Relaxed structures from a DFT study of these cases:
- a Ge dangling bond (backed by two Ge and one O) with added Cl near the interface of Al2O3 on Ge(001)
- a Ge dangling bond (backed by two Ge and one O) near the interface of Al2O3 on Ge(001)

They can include metastable forms and reference structures, such as a clean host or a free molecule. Learned potentials proposed many of the starting structures, and made any amorphous part.

A periodic cell (Al52ClGe96H3O90), relaxed in r2SCAN:
242
Lattice="11.3521 0 0 0 11.3521 0 0.9681 0.4424 29.8057" pbc="T T T"
O 8.521 8.754 0.082
Ge 5.018 10.58 0.414
Ge 2.062 1.96 0.517
Ge 4.398 4.235 0.478
Ge 7.479 1.43 0.682
Ge 10.592 4.889 0.722
Ge 1.075 6.549 0.808
Ge 7.46 7.451 0.831
Ge 9.879 9.716 0.872
Ge 3.357 0.328 1.888
Ge 5.978 2.945 1.911
Ge 0.296 3.044 1.906
Ge 3.08 5.749 1.948
Ge 5.829 8.809 1.97
Ge 8.851 5.864 2.097
Ge 0.242 8.483 2.067
Ge 8.775 0.074 2.183
Ge 1.756 10.135 3.212
Ge 4.466 7.267 3.326
Ge 10.283 1.568 3.378
Ge 7.339 4.422 3.362
Ge 4.638 1.608 3.493
Ge 1.76 4.317 3.453
Ge 7.333 10.013 3.532
Ge 10.189 7.244 3.615
Ge 0.364 0.151 4.768
Ge 8.801 2.989 4.773
Ge 5.935 5.868 4.772
Ge 3.083 8.698 4.755
Ge 5.984 0.145 4.901
Ge 3.163 2.959 4.895
Ge 0.319 5.761 4.857
Ge 8.772 8.662 4.964
Ge 4.56 4.442 6.246
Ge 10.218 4.379 6.239
Ge 1.698 7.259 6.228
Ge 4.519 10.069 6.231
Ge 10.253 10.123 6.242
Ge 1.734 1.536 6.277
Ge 7.417 1.58 6.264
Ge 7.345 7.215 6.295
Ge 3.143 0.119 7.682
Ge 8.841 0.174 7.68
Ge 0.282 2.976 7.653
Ge 5.977 3.006 7.659
Ge 3.13 5.85 7.653
Ge 8.81 5.798 7.661
Ge 0.275 8.662 7.657
Ge 5.937 8.673 7.666
Ge 4.561 1.562 9.088
Ge 10.238 1.592 9.101
Ge 1.704 4.412 9.072
Ge 7.414 4.39 9.082
Ge 10.207 7.235 9.095
Ge 4.535 7.26 9.076
Ge 1.702 10.07 9.066
Ge 7.385 10.09 9.076
Ge 5.992 5.843 10.431
Ge 6.008 0.178 10.527
Ge 11.674 0.17 10.462
Ge 3.089 2.951 10.494
Ge 8.805 2.979 10.525
Ge 11.648 5.827 10.522
Ge 3.103 8.661 10.477
Ge 8.781 8.659 10.51
Ge 4.572 4.409 11.782
Ge 10.219 10.157 11.834
Ge 10.25 4.365 11.938
Ge 7.339 7.224 11.933
Ge 1.702 7.292 11.945
Ge 4.51 10.094 11.858
Ge 1.679 1.533 11.988
Ge 7.431 1.578 12.002
Ge 3.195 5.795 13.214
Ge 5.933 3.068 13.288
Ge 8.815 5.795 13.304
Ge 5.862 8.676 13.291
Ge 11.635 8.834 13.285
Ge 11.545 2.873 13.447
Ge 3.14 11.449 13.377
Ge 8.944 11.523 13.396
Ge 1.846 4.302 14.587
Ge 10.169 7.406 14.585
Ge 7.342 10.104 14.587
Ge 4.651 1.512 14.702
Ge 4.474 7.205 14.749
Ge 7.46 4.321 14.768
Ge 1.637 10.173 14.908
Ge 10.11 1.628 15.143
Ge 11.799 5.974 15.613
Ge 6.434 0.499 15.969
Ge 6.274 6.059 15.982
Ge 8.546 8.6 16.022
Ge 3.118 2.797 16.108
Ge 2.764 8.362 16.146
Ge 7.926 2.461 16.374
Ge 0.561 0.451 16.568
O 7.472 7.251 16.658
Cl 10.387 4.771 16.799
O 1.426 7.027 16.804
O 1.769 1.921 17.085
H 5.901 11.511 17.349
O 6.386 3.137 17.376
O 9.106 9.503 17.379
O 3.576 9.115 17.461
O 3.594 3.551 17.646
O 5.793 5.848 17.714
O 8.704 2.291 18.061
O 11.718 10.997 18.081
O 6.474 9.149 18.188
Al 5.257 4.225 18.396
Al 6.604 7.348 18.545
Al 1.835 3.129 18.585
Al 0.964 6.731 18.586
Al 4.781 9.168 18.683
O 1.671 5.063 18.81
Al 7.05 2.395 18.979
Al 8.36 9.363 18.991
O 11.433 2.993 19.06
O 5.78 1.254 19.205
O 1.271 8.31 19.154
O 10.762 6.199 19.392
O 8.142 7.571 19.393
Al 11.705 9.765 19.374
Al 9.863 2.191 19.555
O 5.06 7.672 19.573
O 6.604 3.936 19.734
O 4.369 4.782 19.823
O 10.071 9.153 19.835
O 4.451 10.384 19.922
Al 11.198 4.551 20.06
O 7.706 10.637 20.053
O 2.517 3.001 20.226
Al 6.023 11.277 20.215
Al 2.71 4.915 20.331
Al 9.79 7.43 20.346
O 8.098 1.87 20.355
O 10.249 0.668 20.57
O 9.751 3.726 20.689
O 1.358 10.682 20.692
Al 5.62 4.42 21.138
O 2.951 6.568 21.08
Al 3.096 10.468 21.088
O 1.069 4.944 21.301
Al 4.523 7.487 21.262
Al 8.534 11.649 21.362
Al 8.392 3.106 21.612
Al 11.616 0.424 21.654
O 5.652 6.119 21.701
O 11.178 7.382 21.747
O 8.777 6.97 21.827
Al 2.723 2.381 21.875
Al 1.399 6.596 21.939
O 3.449 0.643 22.018
O 3.513 8.982 22.003
O 6.265 11.515 21.991
O 4.567 3.293 22.065
O 6.244 8.505 22.114
O 0.964 1.882 22.322
O 7.254 4.203 22.347
Al 7.072 6.971 22.288
O 8.801 1.66 22.584
O 8.497 10.325 22.689
Al 4.909 0.595 23.064
Al 10.037 7.097 23.069
Al 6.759 9.857 23.12
O 11.267 10.875 23.16
O 2.574 3.236 23.501
O 1.739 6.678 23.6
Al 4.295 3.453 23.815
Al 3.853 9.059 23.759
O 5.11 10.371 23.871
O 7.394 6.431 23.959
Al 9.755 10.24 23.985
Al 0.895 2.681 24.051
Al 7.111 4.575 24.108
O 10.385 5.776 24.239
O 9.995 8.446 24.193
O 4.832 1.822 24.317
Al 8.86 1.825 24.294
O 10.29 2.884 24.436
O 4.444 7.594 24.388
O 5.304 4.765 24.529
O 7.37 2.753 24.59
O 2.585 10.005 24.639
Al 1.044 10.9 24.562
Al 12.134 5.91 24.731
O 7.138 9.11 24.847
O 9.023 11.56 25.01
O 1.314 1.221 25.056
O 0.873 4.224 25.188
Al 9.936 4.391 25.401
Al 4.905 6.335 25.438
Al 7.648 7.458 25.38
O 11.215 10.058 25.592
O 8.157 4.707 25.684
Al 10.721 8.245 25.951
Al 5.172 1.465 26.06
O 12.02 6.967 26.149
O 6.575 11.725 26.193
Al 7.3 3.237 26.346
Al 6.421 9.966 26.282
O 9.048 7.627 26.423
Al 3.245 10.132 26.364
O 3.722 0.566 26.456
O 6.342 6.876 26.475
O 2.767 3.081 26.656
O 3.774 5.867 26.717
Al 8.391 11.672 26.75
Al 2.123 1.426 26.759
O 5.647 2.978 26.829
O 8.503 2.141 26.941
Al 0.917 3.825 26.964
O 2.762 8.494 26.963
O 4.879 9.591 26.968
O 10.454 4.045 27.058
O 1.696 10.957 27.23
Al 2.151 6.819 27.271
O 7.915 9.953 27.337
Al 11.265 10.565 27.442
O 11.94 2.154 27.496
Al 3.478 4.331 27.606
O 9.983 11.735 27.589
O 10.717 8.898 27.667
Al 10.143 2.268 27.776
O 1.786 5.072 27.87
Al 8.985 8.659 27.955
Al 6.4 6.816 28.28
Al 3.887 8.606 28.434
O 6.246 5.179 28.872
O 8.005 7.45 28.907
H 5.544 10.539 28.866
O 2.62 1.351 28.99
O 2.554 7.317 28.973
Al 2.14 11.031 28.998
O 5.253 7.781 29.076
H 10.973 5.066 29.156
O 11.774 10.794 29.308
O 9.624 2.599 29.445
O 3.962 3.766 29.365
O 3.301 9.909 29.461
O 7.321 0.753 29.661

A periodic cell (Al52ClGe96H3O90), relaxed in r2SCAN:
242
Lattice="11.3521 0 0 0 11.3521 0 0.9681 0.4424 29.8057" pbc="T T T"
O 8.516 8.753 0.085
Ge 5.006 10.587 0.413
Ge 2.053 1.956 0.515
Ge 4.392 4.232 0.482
Ge 7.476 1.43 0.685
Ge 10.58 4.895 0.718
Ge 1.067 6.548 0.81
Ge 7.451 7.453 0.832
Ge 9.873 9.713 0.875
Ge 3.346 0.333 1.891
Ge 5.971 2.946 1.913
Ge 0.282 3.046 1.897
Ge 3.07 5.748 1.949
Ge 5.815 8.812 1.963
Ge 8.839 5.868 2.098
Ge 0.233 8.482 2.072
Ge 8.765 0.073 2.185
Ge 1.74 10.144 3.215
Ge 4.451 7.274 3.323
Ge 10.268 1.576 3.375
Ge 7.324 4.43 3.363
Ge 4.624 1.615 3.495
Ge 1.743 4.319 3.45
Ge 7.317 10.016 3.53
Ge 10.174 7.249 3.618
Ge 0.345 0.164 4.769
Ge 8.784 2.997 4.77
Ge 5.918 5.879 4.772
Ge 3.068 8.706 4.753
Ge 5.969 0.151 4.899
Ge 3.146 2.967 4.896
Ge 0.303 5.766 4.857
Ge 8.755 8.669 4.964
Ge 10.198 4.388 6.236
Ge 4.539 4.455 6.245
Ge 1.678 7.27 6.224
Ge 4.501 10.081 6.231
Ge 10.228 10.138 6.242
Ge 1.713 1.551 6.279
Ge 7.396 1.592 6.26
Ge 7.325 7.228 6.296
Ge 0.257 8.679 7.649
Ge 3.123 0.133 7.679
Ge 8.811 0.188 7.682
Ge 0.257 2.99 7.657
Ge 5.956 3.019 7.654
Ge 8.79 5.81 7.656
Ge 3.109 5.865 7.652
Ge 5.915 8.687 7.668
Ge 4.537 1.581 9.085
Ge 10.208 1.605 9.101
Ge 1.677 4.436 9.073
Ge 7.389 4.407 9.075
Ge 4.51 7.277 9.078
Ge 10.184 7.257 9.082
Ge 1.682 10.086 9.063
Ge 7.351 10.111 9.085
Ge 5.968 5.859 10.426
Ge 5.964 0.196 10.541
Ge 11.646 0.18 10.455
Ge 3.064 2.971 10.485
Ge 8.775 2.999 10.52
Ge 11.629 5.87 10.519
Ge 3.081 8.684 10.482
Ge 8.756 8.673 10.501
Ge 4.54 4.432 11.774
Ge 10.2 10.159 11.83
Ge 10.217 4.413 11.909
Ge 7.311 7.248 11.923
Ge 4.463 10.111 11.893
Ge 1.651 1.547 11.969
Ge 7.387 1.609 11.998
Ge 1.682 7.334 11.964
Ge 3.182 5.834 13.213
Ge 5.884 3.095 13.29
Ge 8.777 5.82 13.291
Ge 5.843 8.691 13.3
Ge 11.602 8.865 13.332
Ge 11.548 2.939 13.385
Ge 3.064 11.466 13.412
Ge 8.91 11.534 13.356
Ge 1.829 4.34 14.574
Ge 10.137 7.41 14.598
Ge 7.328 10.125 14.585
Ge 4.562 1.545 14.699
Ge 7.446 4.329 14.747
Ge 4.46 7.226 14.768
Ge 10.092 1.703 15.015
Ge 1.58 10.21 15.025
Ge 11.778 5.982 15.618
Ge 6.367 0.52 15.917
Ge 6.286 6.08 15.986
Ge 8.556 8.647 16.032
Ge 3.132 2.921 16.137
Ge 2.751 8.371 16.187
Ge 7.945 2.389 16.281
Ge 11.81 0.657 16.619
O 7.465 7.309 16.639
Cl 10.421 4.733 16.833
O 1.442 7.012 16.793
O 1.702 2.127 17.188
H 5.905 11.537 17.325
O 6.673 3.212 17.401
O 3.915 3.721 17.439
O 9.149 9.511 17.408
O 3.609 9.119 17.482
O 5.877 5.869 17.732
O 8.803 1.942 17.878
O 6.532 9.192 18.216
O 11.277 11.531 18.288
Al 5.398 4.227 18.389
Al 6.631 7.359 18.542
Al 0.927 6.764 18.581
Al 1.532 3.192 18.697
O 1.7 5.056 18.716
Al 4.832 9.213 18.683
O 1.087 8.461 18.938
Al 7.289 2.451 18.97
Al 8.344 9.373 19.008
Al 10.042 1.601 19.224
O 5.976 1.369 19.264
O 11.197 3.022 19.293
O 10.781 6.201 19.436
O 8.154 7.568 19.392
Al 11.569 9.893 19.421
O 5.091 7.709 19.557
O 6.712 3.959 19.748
O 4.436 4.737 19.805
O 10.015 9.163 19.893
O 4.502 10.459 19.895
O 7.755 10.714 20.057
O 8.517 2.051 20.232
O 2.491 2.974 20.154
Al 2.76 4.921 20.227
Al 6.07 11.346 20.222
Al 11.04 4.595 20.33
Al 9.776 7.428 20.369
O 10.304 0.419 20.645
O 1.399 10.692 20.657
O 2.95 6.619 20.965
Al 5.667 4.385 21.147
Al 3.142 10.492 21.069
Al 4.545 7.492 21.236
O 1.179 4.921 21.257
O 9.757 4.321 21.392
Al 8.603 11.613 21.416
Al 8.513 3.192 21.625
Al 11.684 0.37 21.721
O 5.662 6.117 21.682
Al 2.724 2.418 21.846
O 11.216 7.331 21.765
Al 1.453 6.554 21.936
O 8.764 7.087 21.859
O 3.463 0.658 22.005
O 4.505 3.302 22.04
O 3.535 8.999 21.981
O 6.29 11.535 21.997
O 6.232 8.514 22.117
O 0.969 1.872 22.316
Al 7.066 6.982 22.299
O 7.155 4.089 22.358
O 8.774 1.653 22.557
O 8.514 10.305 22.723
Al 4.921 0.608 23.058
Al 10.048 7.052 23.069
Al 6.771 9.85 23.136
O 11.312 10.826 23.197
O 2.555 3.225 23.507
O 1.817 6.585 23.593
Al 3.878 9.061 23.745
Al 4.273 3.453 23.803
O 5.124 10.381 23.866
O 7.388 6.394 23.953
Al 9.782 10.203 24.019
Al 0.891 2.66 24.06
Al 7.095 4.53 24.099
O 10.026 8.411 24.202
O 4.832 1.83 24.312
Al 8.859 1.799 24.274
O 10.408 5.768 24.269
O 10.295 2.841 24.445
O 4.459 7.597 24.385
O 5.289 4.75 24.528
O 7.378 2.713 24.613
O 2.607 9.985 24.647
Al 1.067 10.874 24.607
Al 0.809 5.882 24.729
O 7.143 9.082 24.85
O 9.039 11.545 25.013
O 1.322 1.203 25.068
O 0.865 4.198 25.201
Al 9.95 4.365 25.394
Al 4.905 6.324 25.429
Al 7.654 7.421 25.378
O 11.216 10.033 25.611
O 8.164 4.683 25.673
Al 10.73 8.208 25.957
Al 5.184 1.458 26.053
O 12.051 6.956 26.138
O 6.584 11.708 26.187
Al 6.437 9.95 26.285
Al 7.315 3.22 26.358
O 9.05 7.605 26.427
Al 3.27 10.118 26.37
O 3.735 0.554 26.457
O 6.344 6.854 26.474
O 2.773 3.068 26.662
O 3.777 5.859 26.716
Al 2.134 1.414 26.768
O 5.656 2.968 26.834
Al 8.4 11.662 26.753
O 8.499 2.123 26.983
Al 0.918 3.81 26.976
O 2.778 8.484 26.972
O 4.898 9.578 26.979
O 10.453 4.022 27.062
O 1.705 10.939 27.232
Al 2.164 6.808 27.272
O 7.927 9.941 27.338
O 11.95 2.139 27.513
Al 11.271 10.539 27.454
Al 3.485 4.321 27.604
O 9.995 11.716 27.594
O 10.725 8.866 27.677
Al 10.15 2.251 27.787
O 1.791 5.061 27.875
Al 8.989 8.641 27.953
Al 6.401 6.803 28.28
Al 3.896 8.593 28.444
O 6.244 5.168 28.876
O 8.005 7.44 28.909
H 5.532 10.554 28.861
O 2.63 1.335 28.99
O 2.557 7.308 28.977
Al 2.147 11.015 29
O 5.26 7.767 29.085
H 10.959 5.075 29.151
O 11.781 10.776 29.312
O 3.961 3.758 29.368
O 9.642 2.586 29.462
O 3.308 9.896 29.472
O 7.314 0.755 29.667

A periodic cell (Al52ClGe96H3O90), relaxed in r2SCAN:
242
Lattice="11.3521 0 0 0 11.3521 0 0.9681 0.4424 29.8057" pbc="T T T"
O 8.523 8.748 0.077
Ge 5.029 10.578 0.417
Ge 2.063 1.956 0.514
Ge 4.4 4.231 0.478
Ge 7.479 1.428 0.683
Ge 10.601 4.889 0.733
Ge 1.083 6.548 0.815
Ge 7.467 7.446 0.839
Ge 9.88 9.712 0.875
Ge 3.365 0.328 1.884
Ge 5.984 2.944 1.912
Ge 0.308 3.042 1.909
Ge 3.091 5.751 1.948
Ge 5.843 8.811 1.974
Ge 8.862 5.864 2.104
Ge 0.251 8.485 2.068
Ge 8.783 0.076 2.181
Ge 1.77 10.136 3.21
Ge 4.483 7.267 3.325
Ge 10.297 1.566 3.376
Ge 7.352 4.42 3.363
Ge 4.647 1.607 3.493
Ge 1.776 4.316 3.452
Ge 7.349 10.014 3.534
Ge 10.203 7.245 3.619
Ge 3.104 8.7 4.748
Ge 0.383 0.155 4.765
Ge 8.82 2.99 4.769
Ge 5.954 5.871 4.772
Ge 6.001 0.146 4.899
Ge 3.181 2.964 4.896
Ge 0.339 5.763 4.857
Ge 8.79 8.667 4.967
Ge 4.582 4.447 6.245
Ge 10.239 4.379 6.236
Ge 1.727 7.26 6.219
Ge 4.54 10.069 6.23
Ge 10.279 10.126 6.239
Ge 1.753 1.541 6.276
Ge 7.44 1.581 6.257
Ge 7.365 7.218 6.295
Ge 6.006 3.011 7.649
Ge 0.311 8.666 7.643
Ge 3.17 0.129 7.677
Ge 8.867 0.178 7.674
Ge 0.306 2.982 7.656
Ge 8.839 5.804 7.657
Ge 3.154 5.855 7.653
Ge 5.96 8.676 7.669
Ge 4.591 1.575 9.079
Ge 10.258 1.598 9.101
Ge 1.729 4.421 9.076
Ge 7.437 4.398 9.072
Ge 10.252 7.242 9.076
Ge 4.554 7.267 9.082
Ge 1.732 10.076 9.057
Ge 7.418 10.096 9.07
Ge 6.02 5.846 10.427
Ge 0.353 0.173 10.455
Ge 6.034 0.187 10.511
Ge 3.131 2.967 10.493
Ge 8.828 2.992 10.521
Ge 11.682 5.849 10.525
Ge 3.128 8.68 10.484
Ge 8.832 8.661 10.487
Ge 4.591 4.436 11.798
Ge 10.267 10.154 11.835
Ge 10.283 4.377 11.928
Ge 7.399 7.231 11.896
Ge 4.585 10.079 11.857
Ge 1.725 1.521 11.974
Ge 7.455 1.582 11.99
Ge 1.761 7.28 11.96
Ge 5.953 3.072 13.278
Ge 8.82 5.788 13.299
Ge 3.338 5.915 13.273
Ge 5.907 8.615 13.272
Ge 11.666 8.809 13.302
Ge 11.61 2.896 13.405
Ge 3.192 11.422 13.382
Ge 8.976 11.532 13.376
Ge 1.903 4.358 14.516
Ge 7.354 10.121 14.54
Ge 10.146 7.418 14.588
Ge 4.649 1.536 14.706
Ge 7.365 4.424 14.782
Ge 4.292 7.589 14.853
Ge 1.579 10.256 14.925
Ge 10.061 1.749 15.056
Ge 11.775 5.946 15.554
Ge 6.441 0.51 15.939
Ge 6.108 6.226 15.91
Ge 8.515 8.621 16.022
Ge 3.1 2.854 16.084
Ge 7.829 2.544 16.376
Ge 11.846 0.585 16.494
O 7.438 7.269 16.656
Cl 10.396 4.749 16.809
O 1.351 6.882 16.853
Ge 1.897 8.771 17.027
O 1.731 1.964 17.061
H 5.927 11.462 17.309
O 6.314 3.141 17.397
O 9.091 9.486 17.41
O 3.509 9.034 17.581
O 3.542 3.577 17.657
O 5.741 5.87 17.681
O 11.746 10.998 17.978
O 8.649 2.312 18.054
O 6.453 9.143 18.202
Al 5.212 4.264 18.383
Al 0.808 6.611 18.544
Al 6.581 7.318 18.512
Al 1.807 3.103 18.578
O 1.082 8.414 18.731
Al 4.773 9.157 18.722
O 1.577 5.018 18.857
Al 6.998 2.408 18.987
Al 8.271 9.351 18.98
O 11.403 2.946 19.079
O 5.729 1.276 19.243
O 8.104 7.556 19.399
Al 11.541 9.901 19.35
Al 9.81 2.182 19.537
O 10.707 6.182 19.461
O 5.064 7.659 19.599
O 6.572 3.96 19.737
O 4.329 4.799 19.834
O 10.024 9.142 19.863
O 4.437 10.379 19.955
Al 11.189 4.498 20.097
O 7.665 10.633 20.057
O 2.493 2.987 20.224
Al 5.991 11.294 20.234
Al 2.67 4.9 20.335
O 8.072 1.861 20.353
Al 9.709 7.423 20.367
O 10.233 0.615 20.528
O 9.725 3.705 20.7
O 1.319 10.644 20.66
O 2.853 6.614 21
Al 5.585 4.418 21.142
Al 3.073 10.464 21.103
O 1.048 4.905 21.346
Al 4.476 7.475 21.261
Al 8.495 11.632 21.369
Al 8.364 3.092 21.62
Al 11.586 0.416 21.657
O 5.586 6.11 21.742
O 8.739 6.963 21.847
O 11.16 7.379 21.752
Al 2.704 2.376 21.877
O 3.421 0.632 22.027
Al 1.362 6.562 21.965
O 3.475 8.968 22.009
O 6.26 11.529 22.005
O 4.535 3.287 22.068
O 6.224 8.503 22.123
O 0.941 1.871 22.312
O 7.228 4.199 22.346
Al 7.024 6.961 22.308
O 8.806 1.643 22.577
O 8.483 10.311 22.692
Al 4.892 0.589 23.071
Al 10.012 7.089 23.077
Al 6.746 9.844 23.137
O 11.258 10.861 23.156
O 2.551 3.223 23.503
O 1.756 6.642 23.608
Al 4.271 3.445 23.824
Al 3.838 9.048 23.767
O 5.092 10.362 23.864
O 7.371 6.421 23.97
Al 9.745 10.23 23.991
Al 0.874 2.672 24.056
Al 7.092 4.564 24.111
O 10.38 5.768 24.232
O 9.981 8.438 24.195
O 4.816 1.816 24.319
Al 8.851 1.814 24.294
O 10.279 2.875 24.426
O 4.433 7.582 24.385
O 5.286 4.754 24.534
O 7.361 2.743 24.579
O 2.571 9.997 24.64
Al 1.033 10.894 24.568
Al 12.127 5.9 24.74
O 7.125 9.101 24.853
O 9.012 11.55 25.006
O 1.302 1.215 25.055
O 0.855 4.214 25.19
Al 9.928 4.381 25.398
Al 4.894 6.328 25.444
Al 7.636 7.449 25.391
O 11.198 10.051 25.588
O 8.149 4.696 25.677
Al 10.709 8.239 25.956
Al 5.166 1.454 26.064
O 12.01 6.964 26.145
O 6.569 11.713 26.19
Al 7.296 3.226 26.343
Al 6.415 9.956 26.295
O 9.039 7.62 26.427
Al 3.233 10.127 26.369
O 3.713 0.56 26.454
O 6.331 6.867 26.479
O 2.759 3.081 26.655
O 3.759 5.863 26.717
Al 2.118 1.425 26.766
O 5.647 2.965 26.826
Al 8.385 11.661 26.751
O 8.505 2.131 26.921
Al 0.903 3.821 26.968
O 2.748 8.489 26.961
O 4.868 9.581 26.959
O 10.442 4.038 27.054
O 1.686 10.954 27.225
Al 2.139 6.817 27.276
O 7.911 9.944 27.339
Al 11.259 10.559 27.449
O 11.93 2.148 27.493
Al 3.46 4.332 27.614
O 9.976 11.727 27.587
O 10.713 8.89 27.665
Al 10.135 2.26 27.775
O 1.769 5.071 27.868
Al 8.983 8.652 27.968
Al 6.399 6.81 28.288
Al 3.881 8.598 28.433
O 6.243 5.17 28.865
O 8.003 7.442 28.912
H 5.546 10.532 28.873
O 2.613 1.351 28.979
O 2.555 7.309 28.972
Al 2.135 11.03 28.997
O 5.251 7.78 29.071
H 10.982 5.067 29.166
O 11.77 10.789 29.303
O 9.614 2.599 29.434
O 3.957 3.766 29.359
O 3.297 9.908 29.448
O 7.328 0.75 29.65
